Relaxed point defects in SnGe2O6 (C2/c)

Each is one defect in a periodic cell, named by the atoms that it adds and removes. Nearby atoms may have rearranged, and its site needn't be the most stable one. Unless it was free, the lattice is the bulk crystal's, which may come from another functional.

O in place of one Ge atom (Ge15O49Sn8, charge +2, atomic moments summing to 3.4 μB), loosely relaxed in r2SCAN:
72
Lattice="-9.9923 0 0.1738 -1.7813 9.0602 5.3143 1.7813 9.0602 -5.3143" pbc="T T T"
O -7.24 8.582 -4.472
Ge -1.735 8.304 -4.055
Sn 1.273 9.921 -3.991
Ge -5.57 8.328 -3.795
O -0.219 11.157 -3.663
O -5.295 6.631 -3.491
O -0.04 8.422 -3.392
O -2.812 8.93 -2.82
O -5.46 9.448 -2.459
O -0.411 4.756 -2.401
O -7.958 12.858 -2.433
O -0.441 13.808 -2.438
O -3.234 5.19 -1.859
O -8.204 9.685 -1.811
O -3.218 14.289 -1.825
O -8 7.01 -1.605
O -2.962 11.569 -1.621
Sn 0.362 8.196 -1.36
Ge -2.597 9.879 -1.371
Sn -4.475 3.563 -1.268
Ge -7.44 5.353 -1.342
Ge -1.562 5.387 -1.229
Ge -7.622 14.29 -1.213
Ge -1.529 14.409 -1.187
O -6.033 2.359 -1.071
O -1.241 7.088 -1.051
Ge -6.522 9.853 -1.115
Sn -4.544 12.661 -1.147
O -1.088 16.07 -0.883
O -0.909 9.763 -0.727
O -6.122 11.497 -0.716
O -5.921 14.204 -0.659
O -5.845 5.094 -0.624
O -3.689 9.263 -0.143
O -8.691 13.71 0.029
O -8.593 5.568 0.076
O -6.378 8.678 0.182
O -1.356 13.376 0.212
O -6.268 17.849 0.228
O -1.276 4.505 0.257
O -4.051 3.872 0.769
O -9.171 8.378 0.821
O -4.114 12.999 0.853
O -3.876 6.604 1.039
O -3.9 15.688 1.009
O -8.995 2.473 1.177
O -8.803 11.024 1.189
Ge -3.47 8.28 1.288
Sn -0.484 9.979 1.326
Ge -2.37 3.78 1.424
Sn -5.369 5.375 1.429
Ge -7.505 8.132 1.413
Ge -8.433 12.699 1.444
Sn -5.471 14.553 1.431
Ge -2.421 12.819 1.489
O -7.165 6.374 1.597
O -2.046 11.135 1.742
O -8.885 3.661 1.764
O -1.784 8.418 1.923
O -6.507 3.682 2.047
O -6.763 12.974 2.034
O -4.523 8.891 2.542
O -9.556 13.311 2.682
O -7.192 8.925 2.92
O -9.934 9.611 3.505
O -9.805 6.843 3.643
O -4.607 11.587 3.682
Ge -4.274 9.898 3.943
Sn -11.295 8.123 4.123
Ge -8.221 9.742 4.083
O -2.595 9.729 4.593
O -5.399 9.343 5.175

O in place of one Ge atom (Ge15O49Sn8, charge +1, atomic moments summing to 0.9 μB), loosely relaxed in r2SCAN:
72
Lattice="-9.9923 0 0.1738 -1.7813 9.0602 5.3143 1.7813 9.0602 -5.3143" pbc="T T T"
O -7.254 8.596 -4.493
Ge -1.714 8.302 -4.049
Sn 1.271 9.943 -3.983
Ge -5.597 8.31 -3.801
O -0.261 11.148 -3.719
O -5.289 6.616 -3.534
O -0.02 8.426 -3.411
O -2.791 9.011 -2.865
O -5.459 9.418 -2.46
O -7.933 12.874 -2.432
O -0.456 13.718 -2.383
O -0.433 4.642 -2.347
O -3.245 5.215 -1.846
O -7.869 7.114 -1.777
O -8.213 9.757 -1.805
O -3.242 14.26 -1.829
O -2.903 11.556 -1.494
Ge -2.54 9.854 -1.356
Ge -7.527 5.454 -1.313
Sn -4.537 3.616 -1.247
Ge -1.564 5.375 -1.222
Sn -9.525 8.117 -1.214
Ge -7.608 14.291 -1.212
Ge -1.557 14.421 -1.203
O -1.199 7.075 -1.125
Ge -6.527 9.846 -1.127
Sn -4.528 12.639 -1.145
O -6.056 2.371 -1.025
O -1.129 16.101 -0.98
O -0.849 9.709 -0.752
O -6.1 11.484 -0.726
O -5.909 14.197 -0.655
O -5.882 5.148 -0.628
O -3.649 9.133 -0.205
O -8.718 5.225 0.021
O -8.687 13.718 0.023
O -6.357 8.719 0.204
O -6.293 17.851 0.225
O -1.341 4.545 0.299
O -1.354 13.513 0.276
O -4.118 3.878 0.8
O -9.13 8.37 0.812
O -4.111 12.987 0.859
O -3.889 15.68 1.051
O -3.877 6.587 1.152
O -8.808 11.065 1.2
O -8.938 2.448 1.253
Ge -3.461 8.272 1.301
Sn -0.445 9.958 1.287
Ge -2.431 3.778 1.432
Sn -5.445 5.405 1.42
Ge -7.468 8.123 1.433
Sn -5.465 14.535 1.435
Ge -8.462 12.747 1.471
Ge -2.414 12.807 1.476
O -7.175 6.397 1.585
O -2.028 11.115 1.647
O -8.786 3.616 1.829
O -1.767 8.415 1.913
O -6.768 12.974 2.039
O -6.531 3.646 2.06
O -4.51 9.014 2.484
O -9.552 13.353 2.709
O -7.19 8.983 2.914
O -9.936 9.616 3.488
O -9.808 6.848 3.66
O -4.658 11.622 3.752
Ge -4.289 9.932 3.95
Sn -11.299 8.136 4.114
Ge -8.229 9.758 4.087
O -2.603 9.757 4.589
O -5.405 9.271 5.133

O in place of one Sn atom (Ge16O49Sn7, charge +4), loosely relaxed in r2SCAN:
72
Lattice="-9.9923 0 0.1738 -1.7813 9.0602 5.3143 1.7813 9.0602 -5.3143" pbc="T T T"
O -4.566 8.904 -4.927
O -7.335 8.442 -4.299
Ge -1.662 8.229 -4.077
O -8.461 11.014 -3.854
Ge -5.674 8.206 -3.726
O 0.545 11.657 -3.614
O -5.283 6.51 -3.542
O -0.004 8.517 -3.51
O -2.781 8.874 -2.849
O -0.437 4.25 -2.358
O -5.405 9.231 -2.314
O -0.473 13.905 -2.286
O -3.181 5.159 -1.883
O -3.297 14.169 -1.861
O -7.807 7.058 -1.692
Ge -1.445 5.332 -1.453
O -1.021 7.023 -1.477
O -8.166 9.805 -1.526
O -3.029 11.439 -1.512
Ge -7.473 5.362 -1.416
Sn -9.432 8.254 -1.39
Sn -4.491 3.552 -1.264
Ge -2.586 9.765 -1.333
Sn -4.624 12.581 -1.203
Ge -1.676 14.453 -1.084
O -6.054 2.344 -1.019
Ge -6.481 9.719 -1
Ge -7.673 14.374 -1.031
O -8.107 16.064 -1.022
O -1.343 16.154 -0.827
O -0.893 9.622 -0.738
O -5.859 5.09 -0.622
O -6.097 11.386 -0.641
O -5.941 14.174 -0.601
O -8.685 4.804 -0.235
O -3.641 8.901 -0.209
O -8.668 13.277 -0.13
O -1.283 4.879 0.251
O -1.382 13.404 0.272
O -6.29 8.582 0.355
O -4.001 3.908 0.8
O -9.18 8.203 0.793
O -4.134 12.907 0.791
O -3.828 15.595 1.022
O -9.13 2.542 1.172
O -3.752 6.421 1.212
Ge -2.61 4.932 1.344
Sn -0.449 9.763 1.323
O -8.757 10.852 1.35
Sn -5.485 5.256 1.422
Ge -3.408 8.218 1.366
Ge -8.39 12.561 1.44
Ge -2.473 12.592 1.385
Sn -5.437 14.477 1.412
Ge -8.375 4.688 1.458
Ge -7.545 8.092 1.481
O -2.11 10.883 1.477
O -7.248 6.297 1.611
O -6.897 3.824 2.04
O -1.753 8.226 2.022
O -6.738 12.899 2.044
O -4.622 8.73 2.51
O -9.506 13.356 2.545
O -9.658 4.874 2.587
O -7.298 8.781 3.054
O -9.999 9.603 3.556
O -4.733 11.48 3.572
Ge -4.374 9.804 3.905
Sn -1.471 8.248 4.205
Ge -8.302 9.731 4.151
O -2.673 9.843 4.382
O -5.498 9.281 5.161

O in place of one Sn atom (Ge16O49Sn7, charge -4), loosely relaxed in r2SCAN:
72
Lattice="-9.9923 0 0.1738 -1.7813 9.0602 5.3143 1.7813 9.0602 -5.3143" pbc="T T T"
O -4.533 8.94 -4.978
O -7.26 8.097 -4.502
Ge -1.602 8.249 -3.901
Ge -5.679 8.255 -3.803
O -5.179 6.583 -3.523
O -0.339 11.014 -3.518
O -1.59 10.293 -3.351
O 0.022 8.051 -3.279
O -2.871 8.469 -2.622
O -0.41 13.701 -2.483
O -0.401 4.603 -2.429
O -5.526 9.141 -2.298
O -3.122 5.139 -1.863
O -3.187 14.258 -1.867
O -2.949 11.569 -1.559
O -8.297 9.859 -1.53
Ge -2.498 9.856 -1.548
Ge -7.541 14.27 -1.47
O -3.027 2.391 -1.267
Ge -7.453 5.455 -1.264
O -7.8 7.139 -1.338
Sn -4.541 12.683 -1.282
Ge -1.496 14.397 -1.281
Sn -4.499 3.684 -1.237
Ge -1.434 5.317 -1.2
Sn -9.464 8.252 -1.205
Ge -6.616 9.851 -1.108
O -1.167 16.073 -1.125
O -6.212 2.746 -0.972
O -6.085 11.521 -0.953
O -0.911 6.899 -0.77
O -0.895 9.679 -0.702
O -5.872 14.228 -0.709
O -5.772 5.328 -0.624
O -3.582 9.352 -0.187
O -8.55 13.599 -0.186
O -8.515 4.721 -0.068
O -1.323 4.245 0.203
O -1.308 13.47 0.191
O -6.314 9.063 0.447
O -8.091 1.882 0.626
O -4.119 3.993 0.807
O -4.11 12.925 0.777
O -9.068 8.482 0.946
O -3.846 6.715 1.076
O -3.776 15.566 1.089
Ge -8.223 3.51 1.189
Ge -3.47 8.423 1.278
Sn -0.456 9.933 1.317
O -8.919 11.204 1.282
Ge -2.465 3.666 1.397
Sn -5.442 5.611 1.438
Ge -8.399 12.844 1.381
Ge -2.416 12.807 1.379
Sn -5.398 14.541 1.371
O -2.004 11.148 1.62
Ge -7.417 8.489 1.702
O -6.964 6.793 1.922
O -1.79 8.435 1.918
O -6.662 3.998 1.994
O -6.699 12.96 2.009
O -4.6 9.092 2.442
O -9.354 4.066 2.475
O -9.419 13.744 2.492
O -7.402 9.493 3.13
O -10.041 9.685 3.518
O -9.879 6.83 3.57
Ge -4.28 9.764 4.056
Sn -11.34 8.194 4.216
O -2.584 9.753 4.405
Ge -8.568 10.143 4.443
O -5.33 8.775 5.049

O in place of one Sn atom (Ge16O49Sn7, charge -6), loosely relaxed in r2SCAN:
72
Lattice="-9.9923 0 0.1738 -1.7813 9.0602 5.3143 1.7813 9.0602 -5.3143" pbc="T T T"
O -4.551 8.851 -5.07
Ge -1.563 8.261 -3.987
Ge -5.711 8.26 -3.857
O -5.157 6.632 -3.454
O 0.072 8.195 -3.39
O -1.325 10.807 -3.262
O -2.771 8.792 -2.796
O -7.408 12.936 -2.56
O -5.516 9.183 -2.378
O -0.57 4.455 -2.256
O -0.395 13.266 -2.262
O -3.207 5.2 -1.828
O -3.183 14.322 -1.771
Ge -2.293 10.139 -1.718
O -8.185 9.776 -1.587
Ge -7.572 14.221 -1.391
O -7.962 6.909 -1.316
Sn -9.445 8.244 -1.281
O -2.866 11.747 -1.276
Sn -4.604 12.711 -1.315
Ge -1.467 14.23 -1.274
O -2.93 2.46 -1.211
O -6.166 2.653 -1.053
Sn -4.491 3.699 -1.119
Ge -7.635 5.225 -1.079
Ge -1.541 5.376 -1.087
Ge -6.526 9.811 -1.077
O -1.014 7.021 -1.018
O -0.779 9.759 -0.778
O -5.953 11.41 -0.674
O -5.913 14.236 -0.615
O -5.918 5.217 -0.541
O -3.435 9.355 -0.367
O -8.556 13.761 0.015
O -8.79 4.548 0.06
O -6.296 8.833 0.379
O -1.349 13.698 0.403
O -1.65 4.79 0.535
O -8.085 1.772 0.571
O -9.035 17.052 0.704
O -4.069 3.957 0.849
O -4.145 12.967 0.827
O -9.073 8.444 0.88
O -0.78 2.481 0.998
O -4.03 6.79 1.018
Ge -9.103 3.107 1.098
Ge -3.502 8.461 1.12
O -3.828 15.621 1.122
Sn -0.46 9.92 1.247
O -8.903 11.182 1.177
Ge -2.463 12.826 1.441
Sn -5.425 14.529 1.426
Ge -2.349 3.304 1.484
Sn -5.457 5.475 1.51
Ge -8.427 12.814 1.488
O -1.96 11.178 1.616
Ge -7.434 8.37 1.666
O -1.807 8.42 1.799
O -6.628 3.917 2.046
O -7.003 6.7 1.961
O -6.737 12.967 2.106
O -4.543 9.279 2.312
O -9.54 13.487 2.67
O -7.418 9.425 3.056
O -10.032 9.619 3.435
O -9.883 6.746 3.455
Sn -1.338 8.092 3.916
O -2.867 6.859 3.993
Ge -4.217 9.826 3.967
O -2.534 9.654 4.299
Ge -8.584 10.096 4.397
O -5.289 8.885 5.003

O in place of one Sn atom (Ge16O49Sn7, charge +3, atomic moments summing to 2.5 μB), loosely relaxed in r2SCAN:
72
Lattice="-9.9923 0 0.1738 -1.7813 9.0602 5.3143 1.7813 9.0602 -5.3143" pbc="T T T"
O -4.523 8.932 -4.925
O -7.303 8.197 -4.359
Ge -1.793 8.259 -4.081
Ge -5.587 8.184 -3.759
O -8.421 10.976 -3.798
O 0.59 11.665 -3.655
O -5.252 6.507 -3.457
O -0.084 8.222 -3.43
O -2.829 8.929 -2.836
O -0.43 4.26 -2.372
O -5.528 9.264 -2.371
O -0.49 13.945 -2.307
O -3.2 5.195 -1.897
O -3.323 14.174 -1.873
O -7.849 7.002 -1.563
O -1.042 7.02 -1.644
Ge -1.466 5.319 -1.49
O -8.184 9.752 -1.534
O -3.002 11.466 -1.475
Ge -7.505 5.303 -1.405
Sn -4.479 3.541 -1.274
Sn -9.435 8.189 -1.265
Ge -2.575 9.786 -1.333
Sn -4.622 12.571 -1.192
O -6.012 2.288 -1.12
Ge -1.706 14.517 -1.113
Ge -6.488 9.721 -0.969
Ge -7.702 14.344 -1.024
O -1.394 16.224 -0.958
O -8.18 16.023 -0.828
O -0.875 9.604 -0.735
O -6.113 11.389 -0.664
O -5.877 5.028 -0.631
O -5.966 14.16 -0.61
O -8.686 4.648 -0.237
O -3.652 8.904 -0.24
O -8.638 13.164 -0.169
O -3.59 0.344 -0.087
O -1.294 5.045 0.249
O -1.386 13.525 0.272
O -6.299 8.603 0.387
O -3.99 3.974 0.799
O -9.198 8.188 0.838
O -4.126 12.913 0.793
O -3.936 15.653 0.89
O -9.032 2.492 1.311
Ge -2.633 5.044 1.33
O -3.827 6.498 1.252
Sn -0.442 9.801 1.321
O -8.712 10.816 1.35
Sn -5.524 5.241 1.414
Ge -3.472 8.306 1.374
O -2.074 10.93 1.426
Ge -8.366 12.536 1.44
Ge -2.442 12.634 1.351
Sn -5.446 14.461 1.394
Ge -8.417 4.558 1.464
O -7.273 6.249 1.545
Ge -7.541 8.036 1.486
O -1.777 8.255 1.962
O -6.71 12.868 2.029
O -6.898 3.786 2.059
O -4.591 9.001 2.497
O -9.492 13.358 2.507
O -9.665 4.982 2.567
O -7.309 8.613 3.098
O -9.97 9.547 3.525
O -4.594 11.622 3.747
Ge -4.249 9.927 3.974
Sn -1.5 8.24 4.085
Ge -8.267 9.674 4.131
O -2.553 9.88 4.443

O in place of one Sn atom (Ge16O49Sn7, charge -3, atomic moments summing to 0.9 μB), loosely relaxed in r2SCAN:
72
Lattice="-9.9923 0 0.1738 -1.7813 9.0602 5.3143 1.7813 9.0602 -5.3143" pbc="T T T"
O -4.563 8.894 -4.973
O -7.287 8.062 -4.452
Ge -1.579 8.191 -3.911
Ge -5.693 8.228 -3.78
O -0.156 11.196 -3.654
O -1.363 10.586 -3.55
O -5.164 6.563 -3.512
O 0.044 8.13 -3.302
O -2.802 8.631 -2.678
O -0.384 4.645 -2.487
O -0.366 13.73 -2.441
O -5.526 9.083 -2.255
O -3.131 5.162 -1.923
O -3.176 14.184 -1.882
O -2.983 11.436 -1.609
O -8.305 9.873 -1.516
Ge -7.548 14.248 -1.483
O -2.952 2.455 -1.342
Sn -4.488 3.68 -1.267
Ge -7.448 5.448 -1.278
Ge -1.445 5.39 -1.308
O -7.819 7.129 -1.33
Ge -2.611 9.749 -1.336
Sn -4.53 12.638 -1.306
Ge -1.507 14.407 -1.267
Sn -9.46 8.27 -1.204
Ge -6.622 9.826 -1.087
O -1.213 16.09 -1.097
O -6.18 2.722 -0.943
O -0.998 6.998 -0.894
O -6.071 11.489 -0.945
O -0.933 9.696 -0.687
O -5.867 14.199 -0.743
O -5.763 5.323 -0.634
O -8.541 13.567 -0.194
O -8.498 4.695 -0.085
O -3.695 9.199 -0.079
O -1.256 4.415 0.151
O -1.302 13.419 0.16
O -6.349 9.054 0.48
O -8.083 1.851 0.628
O -4.097 12.917 0.742
O -4.075 4.009 0.776
O -9.104 8.459 0.95
O -3.803 15.572 1.035
Ge -8.224 3.486 1.173
O -3.827 6.628 1.186
Ge -2.398 3.897 1.338
O -8.936 11.183 1.298
Sn -5.421 14.506 1.313
Sn -5.479 5.575 1.433
Ge -3.492 8.331 1.421
Sn -0.463 9.919 1.357
Ge -8.404 12.819 1.374
Ge -2.411 12.785 1.361
O -2.045 11.113 1.608
Ge -7.452 8.459 1.721
O -6.986 6.763 1.931
O -6.655 3.952 1.979
O -1.795 8.41 1.966
O -6.699 12.927 1.989
O -9.361 4.048 2.455
O -4.645 9.012 2.545
O -9.411 13.738 2.48
O -7.427 9.457 3.149
O -10.055 9.674 3.547
O -9.895 6.812 3.585
Ge -4.27 9.816 4.081
Sn -11.338 8.176 4.265
O -2.584 9.746 4.45
Ge -8.572 10.129 4.47
O -5.393 9.033 5.194

O in place of one Sn atom (Ge16O49Sn7, charge -5, atomic moments summing to 0.8 μB), loosely relaxed in r2SCAN:
72
Lattice="-9.9923 0 0.1738 -1.7813 9.0602 5.3143 1.7813 9.0602 -5.3143" pbc="T T T"
O -7.284 7.997 -4.511
Ge -1.594 8.304 -3.983
Ge -5.714 8.267 -3.809
O -1.012 10.96 -3.743
O -5.13 6.652 -3.396
O 0.037 8.46 -3.405
O -2.8 8.998 -2.875
O -7.391 12.965 -2.48
O -0.33 13.339 -2.354
O -0.498 4.479 -2.321
O -5.55 9.224 -2.338
O -3.187 5.213 -1.893
O -3.185 14.128 -1.822
O -8.228 9.861 -1.513
O -2.866 2.517 -1.374
O -7.96 6.982 -1.434
O -2.993 11.505 -1.391
Sn -9.452 8.306 -1.3
Ge -2.58 9.82 -1.345
Sn -4.64 12.636 -1.298
Ge -1.453 14.211 -1.335
Ge -7.559 14.274 -1.349
Sn -4.457 3.695 -1.171
Ge -1.512 5.452 -1.247
O -1.068 7.122 -1.239
O -1.135 15.913 -1.241
O -6.106 2.626 -1.079
Ge -7.582 5.316 -1.148
Ge -6.564 9.786 -1.008
O -0.898 9.737 -0.72
O -5.874 5.243 -0.571
O -5.954 11.365 -0.562
O -5.877 14.25 -0.619
O -3.643 8.97 -0.241
O -8.545 13.788 0.037
O -8.652 4.667 0.078
O -6.36 17.851 0.245
O -1.322 13.532 0.29
O -1.625 5.067 0.433
O -6.368 8.745 0.405
O -7.983 1.776 0.568
O -0.532 2.744 0.85
O -4.022 3.926 0.809
O -4.117 12.987 0.787
O -9.131 8.405 0.879
Ge -8.78 3.242 1.167
O -8.942 11.175 1.18
O -3.81 15.658 1.177
Ge -2.098 3.555 1.302
O -4.013 6.62 1.266
Sn -0.464 9.899 1.321
Ge -3.539 8.281 1.372
Ge -2.448 12.784 1.407
Sn -5.425 14.548 1.393
Sn -5.519 5.356 1.49
Ge -8.42 12.797 1.48
O -2.053 11.097 1.558
Ge -7.496 8.286 1.7
O -1.818 8.373 1.887
O -6.75 3.8 2.02
O -7.042 6.611 1.978
O -6.726 12.971 2.074
O -4.602 9.212 2.407
O -9.521 13.492 2.659
O -7.492 9.368 3.061
O -9.883 6.798 3.519
O -10.076 9.642 3.497
Sn -1.36 8.096 4.022
Ge -4.251 9.859 4.028
O -2.582 9.635 4.381
Ge -8.591 10.096 4.444
O -5.391 8.959 5.029

Ge in place of one O atom (Ge17O47Sn8, charge +6), loosely relaxed in r2SCAN:
72
Lattice="-9.9923 0 0.1738 -1.7813 9.0602 5.3143 1.7813 9.0602 -5.3143" pbc="T T T"
O -4.708 9.163 -4.729
O -7.416 8.653 -4.407
Ge -1.752 8.128 -4.037
Sn 1.055 9.865 -3.93
Ge -4.405 10.819 -3.759
Ge -5.859 8.166 -3.699
O -5.349 6.557 -3.426
O -0.113 11.31 -3.374
O -0.122 8.353 -3.304
O -2.9 8.757 -2.826
O -0.425 4.89 -2.66
O -5.615 9.622 -2.575
O -3.391 11.218 -2.252
O -3.255 14.154 -2.021
O -3.193 5.145 -1.881
O -8.258 9.669 -1.768
O -7.859 7.018 -1.643
Ge -7.522 5.314 -1.461
Ge -2.552 9.731 -1.415
Ge -1.479 5.316 -1.315
Ge -1.554 14.396 -1.255
Sn -4.485 3.616 -1.246
Sn -4.602 12.743 -1.188
Sn -9.53 8.045 -1.139
Ge -6.63 9.958 -1.057
Ge -7.651 14.469 -1.104
O -1.174 6.999 -0.976
O -6.209 11.612 -0.802
O -1.199 16.028 -0.764
O -0.897 9.704 -0.749
O -5.903 5.027 -0.625
O -5.934 14.268 -0.597
O -5.931 2.211 -0.338
O -8.657 4.677 -0.227
O -8.726 13.475 -0.159
O -3.663 9.543 -0.079
O -1.539 13.055 -0.133
O -3.676 0.288 0.023
O -1.268 4.218 0.034
O -6.36 8.81 0.268
O -3.821 6.802 0.692
O -4.014 3.898 0.785
O -4.127 12.885 0.777
O -9.15 8.269 0.915
O -3.949 15.574 0.879
Sn -5.161 5.551 1.277
Ge -3.466 8.41 1.269
Sn -0.468 9.969 1.326
O -8.689 10.889 1.296
Ge -8.416 12.623 1.339
Ge -2.273 3.867 1.407
Ge -8.204 4.821 1.419
Ge -2.406 12.761 1.389
Ge -7.469 8.2 1.489
Sn -5.475 14.451 1.451
O -7.092 6.349 1.605
O -2.005 11.119 1.786
O -6.929 3.537 1.931
O -1.79 8.436 1.961
O -6.794 12.915 2.061
O -9.498 4.776 2.548
O -4.566 8.685 2.609
O -9.533 13.247 2.552
O -2.27 5.075 2.675
O -7.231 8.869 3.111
O -4.864 11.429 3.545
O -10.003 9.715 3.584
Sn -1.475 8.179 4.005
Ge -4.455 9.802 3.958
Ge -8.34 9.715 4.165
O -9.764 7.125 4.314
O -2.764 9.74 4.642

Ge in place of one O atom (Ge17O47Sn8, charge -4), loosely relaxed in r2SCAN:
72
Lattice="-9.9923 0 0.1738 -1.7813 9.0602 5.3143 1.7813 9.0602 -5.3143" pbc="T T T"
O -7.317 8.257 -4.507
Sn 1.321 9.924 -4.132
Ge -1.661 8.296 -4.012
Ge -5.66 8.315 -3.831
O -5.178 6.711 -3.348
O -0.008 8.395 -3.301
O -2.737 9.15 -2.899
O -0.422 4.676 -2.432
O -5.504 9.299 -2.373
Ge -8.382 12.093 -2.345
O -3.244 5.271 -1.871
O -3.259 14.284 -1.786
O -8.026 6.844 -1.503
O -2.926 11.602 -1.469
O -8.146 9.525 -1.43
Ge -7.64 14.384 -1.449
Ge -1.555 5.373 -1.276
Ge -2.56 9.904 -1.329
Ge -1.543 14.493 -1.264
Sn -4.468 3.723 -1.194
Ge -7.558 5.208 -1.182
Sn -4.581 12.716 -1.192
Sn -9.502 8.102 -1.105
O -1.159 7.046 -0.991
Ge -6.462 9.731 -0.955
O -1.185 16.168 -0.979
O -6.043 2.625 -0.871
O -0.869 9.717 -0.738
O -5.987 11.398 -0.675
O -5.856 5.265 -0.574
O -5.897 14.241 -0.595
O -3.687 9.17 -0.208
O -8.551 4.57 0.09
O -8.571 14.161 0.145
O -1.368 4.431 0.153
O -1.316 13.57 0.221
O -6.3 17.827 0.216
O -7.963 1.699 0.486
O -6.264 8.739 0.481
O -2.515 1.753 0.678
O -4.044 3.993 0.832
O -4.099 13.005 0.822
O -8.917 11.281 0.927
O -9.104 8.413 0.961
O -3.975 6.734 1.175
Ge -8.326 3.255 1.291
O -3.846 15.653 1.333
Ge -2.283 3.537 1.413
Ge -3.552 8.409 1.386
Ge -8.464 12.915 1.357
Ge -2.409 12.85 1.389
Sn -5.507 14.564 1.393
Sn -5.456 5.457 1.484
Sn -10.383 10.021 1.459
O -2.012 11.164 1.519
Ge -7.449 8.303 1.747
O -1.801 8.463 1.845
O -7.038 6.618 1.981
O -6.722 3.846 2.091
O -6.798 13.034 2.055
O -4.524 9.215 2.558
O -9.541 13.267 2.708
O -2.307 4.908 2.758
O -7.453 9.483 3.023
O -10.062 9.791 3.452
O -4.795 11.611 3.515
O -9.716 7.085 3.704
Sn -1.331 8.161 3.884
Ge -4.363 10.034 4.191
O -2.574 9.726 4.42
Ge -8.544 10.095 4.421
O -5.353 8.731 4.935

Ge in place of one O atom (Ge17O47Sn8, charge +5, atomic moments summing to 0.8 μB), loosely relaxed in r2SCAN:
72
Lattice="-9.9923 0 0.1738 -1.7813 9.0602 5.3143 1.7813 9.0602 -5.3143" pbc="T T T"
O -4.627 8.932 -4.957
O -7.421 8.798 -4.469
Ge -5.895 7.962 -4.053
Ge -1.707 8.148 -4.102
Sn 1.056 9.955 -3.977
Ge -4.104 10.313 -3.637
O -5.33 6.482 -3.374
O -0.097 8.399 -3.381
O -0.18 11.321 -3.42
O -2.785 9.089 -2.941
O -5.499 9.306 -2.689
O -0.456 4.643 -2.512
O -3.368 11.278 -1.955
O -8.231 9.69 -1.863
O -3.242 14.215 -1.875
O -3.227 5.131 -1.818
O -7.844 7.04 -1.758
Ge -7.511 5.354 -1.409
Ge -1.511 5.308 -1.278
Ge -2.498 9.832 -1.293
Ge -6.535 9.888 -1.298
Sn -4.538 3.574 -1.204
Sn -9.497 8.041 -1.227
Sn -4.646 12.782 -1.231
Ge -1.578 14.417 -1.161
O -1.186 7.028 -1.147
O -6.221 11.581 -1.129
Ge -7.686 14.436 -0.968
O -0.823 9.721 -0.762
O -1.255 16.085 -0.745
O -5.974 2.228 -0.612
O -5.904 5.057 -0.617
O -5.96 14.284 -0.522
O -8.152 16.103 -0.529
O -3.65 9.164 -0.192
O -8.663 13.245 -0.169
O -8.715 4.952 -0.139
O -1.445 13.179 0.06
O -1.276 4.392 0.191
O -6.308 8.931 0.16
O -4.068 3.821 0.842
O -9.127 8.298 0.815
O -4.162 12.87 0.766
O -3.817 6.556 0.923
O -3.931 15.568 1.065
Ge -3.452 8.216 1.27
Sn -0.477 9.883 1.311
Sn -5.312 5.397 1.384
Ge -7.425 8.369 1.369
Ge -8.434 12.586 1.44
Ge -2.469 12.688 1.409
Ge -2.356 3.913 1.462
Ge -8.254 5.16 1.513
O -7.065 6.586 1.531
O -8.72 10.854 1.49
Sn -5.482 14.404 1.514
O -2.103 10.985 1.574
O -6.9 4.086 2.026
O -1.776 8.313 1.955
O -6.782 12.845 2.082
O -4.564 8.733 2.525
O -9.598 5.252 2.598
O -9.547 13.282 2.605
O -2.245 4.981 2.842
O -7.202 8.926 3.005
O -10.019 9.558 3.525
O -4.797 11.497 3.595
Ge -4.461 9.832 3.88
Sn -1.533 8.209 4.015
Ge -8.328 9.766 4.038
O -2.786 9.794 4.587
O -5.483 9.281 5.215

Sn in place of one O atom (Ge16O47Sn9, charge +2), loosely relaxed in r2SCAN:
72
Lattice="-9.9923 0 0.1738 -1.7813 9.0602 5.3143 1.7813 9.0602 -5.3143" pbc="T T T"
O -7.234 8.526 -4.464
Ge -1.622 8.233 -4.057
Sn 1.351 9.972 -4.032
Ge -5.548 8.251 -3.838
O -0.309 11.117 -3.717
O -7.38 11.464 -3.652
O -5.224 6.556 -3.615
O 0.05 8.44 -3.395
O -2.751 8.817 -2.846
O -0.38 4.68 -2.481
O -0.471 13.672 -2.505
O -5.396 9.3 -2.448
O -3.2 5.188 -1.891
O -3.231 14.192 -1.864
O -8.201 9.664 -1.754
O -2.931 11.453 -1.596
O -7.936 6.981 -1.502
Ge -7.384 14.374 -1.488
O -2.883 2.568 -1.375
Ge -2.599 9.753 -1.385
Sn -4.556 3.652 -1.257
Ge -1.506 5.327 -1.298
Sn 0.399 11.752 -1.305
Ge -1.566 14.437 -1.308
Ge -7.59 5.307 -1.193
Sn -9.528 8.085 -1.184
Ge -6.47 9.804 -1.165
Sn -4.517 12.598 -1.231
O -1.159 7.015 -1.053
O -6.155 2.505 -0.985
O -1.114 16.071 -0.97
O -6.141 11.487 -0.836
O -0.877 9.693 -0.736
O -5.89 5.196 -0.612
O -5.788 14.212 -0.647
O -3.649 9.068 -0.179
O -8.459 13.591 -0.207
O -8.687 4.703 0.042
O -1.272 13.334 0.065
O -6.306 8.741 0.213
O -6.256 17.911 0.225
O -1.316 4.514 0.25
O -4.194 3.891 0.779
O -4.049 12.924 0.787
O -9.1 8.447 0.857
O -8.992 11.263 1.037
O -3.732 15.598 1.041
Ge -2.5 3.731 1.257
O -3.869 6.559 1.28
Ge -3.465 8.249 1.349
Sn -5.506 5.439 1.436
Ge -2.356 12.785 1.378
Ge -8.364 12.887 1.442
Sn -5.364 14.515 1.37
Ge -7.411 8.254 1.483
Sn -10.446 9.901 1.554
O -2.004 11.101 1.63
Ge -8.592 4.054 1.683
O -7.109 6.572 1.825
O -1.763 8.375 1.963
O -6.687 12.927 2.012
O -6.812 3.896 2.073
O -4.515 9.096 2.46
O -9.511 13.505 2.591
O -7.222 9.363 2.815
O -9.96 9.687 3.547
O -9.7 6.972 3.808
Ge -4.295 9.923 3.974
Ge -8.251 9.866 4.141
Sn -11.277 8.128 4.167
O -2.597 9.728 4.577
O -5.388 9.168 5.116
